Relaxed surfaces of Cs4N11O (P42cm)

Miller indices refer to the conventional cell with roughly a = 13.0 Å, c = 8.2 Å. A slab's termination, or an adsorbate's site, needn't be the most stable one. Unless it was free, the lattice is the bulk crystal's, which may come from another functional.

A (111) slab (32 Cs, 88 N and 8 O atoms), relaxed in r2SCAN with the first 64 atoms held:
128
Lattice="15.3558 0 0 4.3781 14.7185 0 0 0 27.1452" pbc="T T F"
N 10.299 1.899 11.263
N 15.178 5.639 11.27
N 4.757 9.33 11.263
N 9.732 12.941 11.27
N 13.46 10.039 11.635
N 10.976 2.46 12.047
Cs 14.788 2.466 12.041
N 5.487 9.819 12.047
Cs 16.916 9.832 11.981
N 18.776 12.534 12.031
Cs 14.246 13.41 11.981
Cs 6.58 13.471 12.041
N 18.073 13.48 12.032
N 17.367 14.423 12.031
N 3.999 1.513 12.053
N 3.294 2.457 12.053
Cs 7.156 2.452 12.067
N 2.59 3.401 12.053
N 8.952 5.207 12.079
Cs 4.391 6.16 12.067
N 8.246 6.15 12.078
Cs 12.057 6.244 12.084
N 15.884 6.163 12.055
N 7.543 7.096 12.079
O 13.743 8.919 12.131
Cs 9.422 9.777 12.084
O 12.467 10.63 12.131
N 10.435 13.468 12.055
N 11.653 3.021 12.832
N 16.587 6.69 12.84
N 6.218 10.308 12.832
N 11.141 13.991 12.84
N 0.401 0.299 14.326
N 5.321 3.969 14.318
N 15.236 11.364 14.305
O 10.278 7.666 14.478
N 11.271 8.407 14.693
N 1.105 0.824 15.11
Cs 4.967 0.815 15.122
N 8.787 0.827 15.105
Cs 12.599 0.829 15.096
N 8.11 1.791 15.135
N 14.428 3.544 15.114
Cs 2.198 4.528 15.122
N 6.038 4.503 15.084
N 13.738 4.497 15.096
N 13.047 5.451 15.078
N 4.029 7.263 15.135
N 3.298 8.186 15.105
Cs 14.727 8.234 15.058
N 17.923 9.11 15.075
N 8.944 10.952 15.078
Cs 4.387 11.84 15.096
Cs 12.091 11.768 15.058
N 8.227 11.886 15.096
N 15.927 11.879 15.108
N 7.51 12.819 15.114
N 13.842 14.582 15.075
Cs 9.902 4.601 15.161
Cs 7.233 8.18 15.161
N 6.755 5.038 15.85
N 1.81 1.35 15.895
O 11.554 8.618 15.9
N 16.617 12.394 15.911
O 14.718 10.977 8.422
N 15.71 11.717 8.559
N 19.384 14.457 8.72
N 4.577 3.414 8.914
N 9.535 7.112 8.851
Cs 12.015 0.326 8.973
Cs 4.361 0.352 9.045
Cs 1.58 4.08 9.045
Cs 3.738 11.424 8.973
N 8.149 0.44 9.061
N 7.451 1.388 9.056
N 13.657 3.124 9.117
Cs 9.368 4.071 9.062
N 13.084 4.155 9.096
N 12.507 5.183 9.072
N 3.454 6.746 9.056
N 2.745 7.686 9.061
Cs 6.573 7.819 9.062
Cs 14.299 7.977 9.082
N 17.389 8.626 9.063
N 8.533 10.511 9.072
N 7.713 11.356 9.096
Cs 11.723 11.431 9.082
N 6.888 12.199 9.117
N 13.225 14.208 9.063
N 0.499 0.372 9.218
N 5.458 4.071 9.318
N 10.41 7.764 9.274
N 1.354 1.01 9.73
N 6.342 4.73 9.742
N 11.287 8.418 9.719
O 16.05 11.971 9.757
N 10.737 2.335 17.419
N 15.641 6.002 17.383
N 5.299 9.626 17.419
N 10.212 13.28 17.383
N 11.59 2.964 17.945
N 16.524 6.613 17.879
N 6.145 10.264 17.945
N 11.049 13.953 17.879
N 14.498 9.342 18.048
N 13.793 10.287 18.047
N 13.088 11.232 18.048
N 13.65 0.199 18.064
N 4.631 1.984 18.09
N 3.925 2.927 18.088
Cs 15.419 2.926 18.133
Cs 7.715 2.972 18.121
N 3.222 3.874 18.09
O 9.462 5.725 18.122
Cs 5.049 6.548 18.121
Cs 12.579 6.635 18.093
O 8.185 7.437 18.122
Cs 9.946 10.165 18.093
Cs 17.621 10.254 18.114
N 4.082 13.027 18.064
Cs 7.201 13.945 18.133
Cs 14.853 13.966 18.114
N 18.733 13.972 18.062
N 9.343 6.968 18.246
N 17.403 7.217 18.36
N 11.88 14.623 18.36
N 12.435 3.592 18.457
N 6.988 10.895 18.457

A (111) slab (32 Cs, 88 N and 8 O atoms), relaxed in r2SCAN with the first 64 atoms held:
128
Lattice="15.3558 0 0 4.3781 14.7185 0 0 0 27.1431" pbc="T T F"
N 5.321 3.969 11.245
N 15.236 11.364 11.232
N 0.401 0.299 11.253
O 10.278 7.666 11.405
N 11.271 8.407 11.62
N 1.105 0.824 12.037
Cs 4.967 0.815 12.049
N 8.787 0.827 12.032
Cs 12.599 0.829 12.023
N 14.428 3.544 12.041
Cs 2.198 4.528 12.049
N 6.038 4.503 12.011
N 13.738 4.497 12.023
N 13.047 5.451 12.005
N 3.298 8.186 12.032
Cs 14.727 8.234 11.985
N 17.923 9.11 12.002
N 8.944 10.952 12.005
Cs 4.387 11.84 12.023
Cs 12.091 11.768 11.985
N 8.227 11.886 12.023
N 15.927 11.879 12.035
N 7.51 12.819 12.041
N 13.842 14.582 12.002
N 8.11 1.791 12.062
Cs 9.902 4.601 12.088
N 4.029 7.263 12.062
Cs 7.233 8.18 12.088
N 1.81 1.35 12.822
N 6.755 5.038 12.777
O 11.554 8.618 12.827
N 16.617 12.394 12.838
N 10.8 2.373 14.312
N 15.734 6.064 14.305
N 5.354 9.675 14.312
N 10.299 13.352 14.305
N 9.082 6.774 14.678
Cs 12.537 6.566 15.024
Cs 9.868 10.145 15.024
N 13.568 0.136 15.095
N 4.574 1.942 15.121
N 3.868 2.885 15.12
N 11.506 2.897 15.097
Cs 15.369 2.895 15.109
Cs 7.679 2.978 15.126
N 3.165 3.83 15.121
Cs 5.044 6.511 15.126
N 16.465 6.554 15.09
N 14.398 9.269 15.073
N 6.057 10.202 15.097
N 13.695 10.214 15.075
Cs 17.558 10.206 15.083
N 12.989 11.158 15.073
N 3.999 12.966 15.095
Cs 7.156 13.906 15.109
N 10.976 13.913 15.09
Cs 14.788 13.919 15.083
N 18.65 13.91 15.095
O 9.365 5.654 15.174
O 8.089 7.364 15.174
N 12.209 3.424 15.882
N 17.195 7.043 15.874
N 6.763 10.726 15.882
N 11.653 14.474 15.874
N 14.958 5.514 8.709
N 13.659 10.188 8.731
N 9.55 12.765 8.709
N 10.093 1.798 8.777
N 4.601 9.161 8.777
O 13.791 8.954 8.927
O 12.514 10.666 8.927
Cs 7.112 2.42 9.042
Cs 14.76 2.446 9.011
Cs 4.348 6.127 9.042
Cs 16.936 9.825 8.955
Cs 6.552 13.45 9.011
Cs 14.246 13.431 8.955
N 3.933 1.463 9.078
N 3.229 2.408 9.08
N 2.523 3.353 9.078
N 8.894 5.162 9.109
N 8.188 6.107 9.11
Cs 12.017 6.268 9.055
N 7.484 7.053 9.109
Cs 9.434 9.731 9.055
N 18.756 12.518 9.051
N 18.052 13.464 9.053
N 17.346 14.408 9.051
N 15.814 6.127 9.222
N 10.382 13.411 9.222
N 10.926 2.469 9.254
N 5.482 9.768 9.254
N 11.765 3.142 9.746
N 16.673 6.747 9.748
N 6.366 10.381 9.746
N 11.22 14.057 9.748
N 0.866 0.646 17.43
N 10.712 7.989 17.356
N 15.605 11.639 17.404
O 5.804 4.329 17.534
N 6.805 5.076 17.765
N 16.491 12.3 17.826
N 1.734 1.294 17.903
N 11.563 8.625 17.874
N 8.78 2.198 18.011
N 15.066 4.181 18.03
N 14.237 5.02 18.042
N 4.61 7.789 18.011
N 8.871 12.215 18.042
N 8.303 13.248 18.03
N 10.105 0.251 18.105
N 9.442 1.223 18.056
Cs 13.205 1.301 18.101
Cs 10.226 4.991 18.061
N 13.412 5.862 18.058
Cs 7.699 8.379 18.061
Cs 15.368 8.549 18.087
N 3.865 8.701 18.056
N 3.122 9.614 18.105
N 9.443 11.184 18.058
Cs 5.012 12.286 18.101
Cs 12.576 12.292 18.087
Cs 5.597 1.328 18.166
Cs 2.868 4.986 18.166
N 17.372 12.957 18.23
N 2.598 1.937 18.362
N 12.41 9.256 18.375
O 7.077 5.279 18.961

A (101) slab (32 Cs, 88 N and 8 O atoms), relaxed in r2SCAN with the first 57 atoms held:
128
Lattice="12.9836 0 0 0 15.3558 0 0 0 31.1821" pbc="T T F"
N 5.628 5.892 12.523
N 7.325 13.546 12.546
O 12.229 5.991 12.593
N 0.801 13.516 12.556
N 2.426 4.498 13.36
N 8.93 4.556 13.379
N 4.091 12.224 13.388
N 10.596 12.191 13.406
N 3.259 3.807 13.825
N 9.762 3.85 13.824
Cs 3.137 7.643 13.833
Cs 9.847 7.677 13.812
N 3.259 11.507 13.811
N 9.762 11.488 13.85
Cs 3.219 15.347 13.833
Cs 9.765 15.343 13.836
N 2.426 10.79 14.235
N 4.091 3.116 14.29
N 10.596 3.147 14.268
N 8.93 10.782 14.295
N 0.801 1.81 15.1
N 7.325 1.788 15.123
N 0 8.463 15.094
N 5.628 9.435 15.134
O 12.229 9.456 15.254
Cs 0.02 5.007 15.497
N 0 1.08 15.562
N 6.492 1.084 15.567
Cs 6.494 4.946 15.553
N 6.492 8.758 15.562
Cs 0.02 12.501 15.614
Cs 6.494 12.578 15.582
N 12.183 0.349 16.023
N 5.659 0.379 16.012
N 7.356 8.081 15.989
O 0.755 8.18 16.059
N 4.054 6.745 16.845
N 10.557 6.687 16.826
N 2.387 14.38 16.872
N 8.892 14.413 16.854
Cs 3.219 2.176 17.302
Cs 9.765 2.18 17.299
N 3.222 6.039 17.291
N 9.725 5.996 17.291
Cs 9.847 9.832 17.299
Cs 3.137 9.866 17.278
N 3.222 13.677 17.316
N 9.725 13.696 17.277
N 2.387 5.336 17.735
N 10.557 12.979 17.701
N 8.892 5.305 17.757
N 4.054 12.971 17.762
N 5.659 3.977 18.589
N 12.183 3.999 18.566
N 0 10.652 18.561
N 7.356 11.624 18.6
O 0.755 11.645 18.72
N 5.801 5.706 8.436
N 7.104 13.403 8.449
Cs 6.538 1.06 8.669
Cs 6.38 8.714 8.68
N 6.525 4.882 8.859
N 6.413 12.552 8.875
N 7.257 4.059 9.283
N 5.716 11.702 9.302
N 4.076 2.485 10.022
N 8.863 10.171 9.969
N 10.477 2.584 10.291
Cs 3.256 5.558 10.334
N 2.416 10.235 10.299
Cs 9.806 5.576 10.408
N 9.667 9.429 10.407
Cs 3.189 13.239 10.424
Cs 9.641 13.258 10.36
N 3.278 1.734 10.458
N 9.668 1.772 10.528
N 3.239 9.44 10.551
N 8.848 0.953 10.77
N 4.071 8.638 10.809
N 10.473 8.69 10.842
N 2.479 0.987 10.891
N 7.283 7.268 11.563
N 5.7 14.954 11.579
N 0.141 6.056 11.707
O 0.864 7.077 11.731
N 12.073 14.903 11.724
N 6.455 6.58 12.041
Cs 0.022 2.658 12.055
N 12.927 14.211 12.14
N 6.512 14.251 12.06
Cs 6.51 2.78 12.168
Cs 12.95 10.118 12.184
Cs 6.48 10.423 12.187
Cs 12.969 7.162 18.906
N 6.544 3.308 18.99
N 12.973 3.251 19.02
Cs 6.498 7.253 18.994
N 6.441 10.977 18.975
Cs 12.953 14.663 18.986
Cs 6.481 14.9 19.028
N 5.531 10.334 19.348
N 7.426 2.642 19.391
N 0.78 2.503 19.469
O 12.276 10.336 19.551
N 8.978 8.876 20.218
N 4.108 1.309 20.261
N 10.678 1.162 20.411
N 2.312 8.92 20.376
N 9.833 0.361 20.623
N 3.315 0.506 20.592
N 3.144 8.102 20.572
Cs 3.185 4.321 20.703
N 9.758 8.109 20.652
Cs 9.794 11.948 20.7
Cs 9.918 4.226 20.791
N 3.966 7.291 20.761
Cs 3.041 11.962 20.781
N 9 14.92 20.83
N 2.522 15.056 20.927
N 10.543 7.344 21.088
N 0.714 6.029 21.87
O 12.306 13.422 21.903
N 0.165 5.048 22.225
N 12.52 12.265 22.35
Cs 0.094 1.025 22.431
Cs 12.918 9.038 22.387
N 12.614 4.059 22.575
O 0.692 12.037 22.773

A (211) slab (48 Cs, 132 N and 12 O atoms), relaxed in r2SCAN with the first 106 atoms held:
192
Lattice="15.3558 0 0 6.5997 18.9952 0 0 0 32.4227" pbc="T T F"
N 12.209 1.936 12.405
N 7.861 11.459 12.41
O 15.965 18.593 12.452
Cs 19.137 17.68 12.604
N 4.409 8.216 12.662
Cs 8.221 8.211 12.655
N 12.083 8.22 12.666
Cs 15.945 8.232 12.674
N 7.709 17.713 12.662
Cs 11.644 17.765 12.683
N 16.299 4.988 12.929
N 11.954 14.508 12.931
N 3.732 7.313 13
O 14.689 16.973 13.003
N 10.05 5.647 13.546
N 5.642 15.137 13.521
N 12.787 7.975 13.578
N 8.439 17.503 13.562
N 1.66 4.728 13.825
N 9.36 4.738 13.835
N 20.294 14.243 13.827
Cs 8.802 14.253 13.832
N 12.657 14.262 13.844
Cs 16.468 14.292 13.756
Cs 5.524 4.661 13.93
Cs 13.175 4.717 13.87
N 8.669 3.83 14.125
N 16.898 11.024 14.108
N 19.589 13.349 14.129
O 5.9 1.539 14.27
N 6.893 0.907 14.712
N 2.377 4.468 14.723
N 10.598 11.644 14.731
N 15.006 2.132 14.762
N 13.363 14.018 14.756
Cs 10.348 1.188 15.002
N 14.276 1.248 15.031
Cs 6.032 10.738 15.027
N 17.576 10.746 15.031
N 9.894 10.75 15.036
Cs 13.756 10.759 15.047
Cs 2.855 1.273 15.082
N 13.545 0.364 15.301
N 6.422 7.486 15.319
N 9.19 9.856 15.34
N 17.458 16.978 15.297
O 7.176 1.096 15.923
N 15.552 8.155 15.946
N 11.166 17.617 15.896
N 18.253 10.468 15.954
Cs 14.313 16.838 16.14
N 7.128 7.243 16.231
Cs 10.991 7.249 16.241
N 14.846 7.261 16.248
N 10.449 16.738 16.214
N 18.149 16.748 16.223
Cs 6.608 16.782 16.2
Cs 3.301 7.175 16.284
N 11.356 3.989 16.501
N 7.001 13.525 16.493
N 9.732 15.86 16.532
N 14.143 6.367 16.554
N 4.704 3.437 17.081
N 7.831 6.997 17.143
N 16.064 14.179 17.062
N 18.839 16.519 17.149
O 4.987 4.658 17.19
Cs 8.159 3.745 17.342
N 12.087 3.778 17.401
Cs 16.022 3.83 17.422
N 7.705 13.28 17.405
Cs 11.567 13.293 17.413
N 15.387 13.276 17.401
Cs 19.199 13.272 17.393
N 0.976 0.573 17.67
O 3.711 3.038 17.741
N 11.921 10.048 17.667
N 14.709 12.373 17.739
N 10.02 1.203 18.259
N 12.817 3.568 18.301
N 5.672 10.707 18.284
N 8.409 13.036 18.317
Cs 5.49 0.357 18.494
N 1.679 0.327 18.583
N 9.317 0.308 18.565
Cs 13.18 0.319 18.571
N 4.982 9.799 18.574
Cs 8.797 9.777 18.608
N 12.638 9.789 18.564
Cs 16.502 9.721 18.668
N 12.52 16.085 18.847
N 4.291 8.89 18.863
N 15.211 18.41 18.868
O 16.878 6.6 19.009
N 2.385 0.083 19.494
N 2.515 5.968 19.451
N 10.628 7.193 19.501
N 13.355 9.529 19.462
N 6.22 16.705 19.47
Cs 5.97 6.248 19.741
N 9.898 6.309 19.77
Cs 13.833 6.333 19.82
N 5.516 15.811 19.774
Cs 9.378 15.82 19.786
N 13.198 15.806 19.77
Cs 17.01 15.798 19.766
N 13.943 17.924 8.529
N 15.219 0.26 8.698
N 20.844 18.743 9.103
N 13.165 18.536 9.164
Cs 9.402 18.602 9.209
Cs 16.851 18.633 9.254
N 19.867 18.228 9.519
N 5.79 0.154 9.809
N 5.968 6.322 9.754
N 15.405 6.473 10.043
N 10.808 15.98 10.055
Cs 6.116 15.318 10.205
Cs 3.03 5.739 10.319
Cs 13.936 15.308 10.315
N 17.847 15.268 10.332
Cs 10.672 5.627 10.387
N 14.543 5.751 10.378
N 10.009 15.165 10.354
N 6.765 5.851 10.467
N 9.21 14.353 10.649
N 10.635 2.469 10.734
N 13.678 5.021 10.717
O 16.929 15.995 10.794
N 6.246 12.35 10.95
N 15.525 12.654 11.139
N 7.58 5.385 11.198
O 18.602 14.767 11.208
Cs 15.197 2.15 11.411
N 4.382 3.178 11.417
Cs 7.513 2.201 11.514
Cs 10.951 11.674 11.54
Cs 18.658 11.723 11.455
N 14.797 11.808 11.521
N 3.691 2.25 11.616
N 11.422 2.204 11.568
N 7.052 11.903 11.672
N 2.994 1.318 11.817
N 11.356 8.461 11.773
N 6.993 17.932 11.753
N 14.07 10.963 11.9
N 14.973 17.877 12.175
N 5.073 9.13 12.343
N 6.582 3.012 20.065
N 9.18 5.419 20.052
N 17.243 12.634 20.061
N 20.181 14.904 20.057
N 11.142 13.096 20.549
N 15.682 3.704 20.68
O 2.723 6.073 20.683
N 18.109 12.138 20.694
N 13.897 15.533 20.677
N 7.327 2.758 20.942
Cs 11.139 2.807 20.945
N 14.971 2.787 20.897
N 10.444 12.213 20.898
Cs 6.591 12.286 20.944
Cs 14.227 12.294 20.946
Cs 3.511 2.957 20.951
N 14.267 1.872 21.116
N 6.693 9.158 21.194
N 9.748 11.329 21.25
N 18.97 11.634 21.307
N 17.669 18.615 21.255
N 5.003 0.09 21.661
N 8.071 2.504 21.818
N 7.573 8.636 21.784
O 16.012 9.759 21.829
N 18.519 18.157 21.95
N 10.76 18.344 22.029
Cs 14.581 18.358 22.036
Cs 3.66 8.656 22.09
Cs 6.933 18.314 22.134
Cs 11.455 8.775 22.201
N 15.748 8.639 22.322
N 8.449 8.104 22.355
N 9.92 17.61 22.394
N 12.735 5.17 22.478
O 14.534 8.377 22.513
N 19.352 17.694 22.626
N 5.309 5.79 22.816
Cs 15.8 5.608 23.197
N 4.326 5.306 23.257
N 11.979 5.616 23.271
Cs 8.298 5.26 23.372
N 3.345 4.821 23.68
N 11.225 6.071 24.048
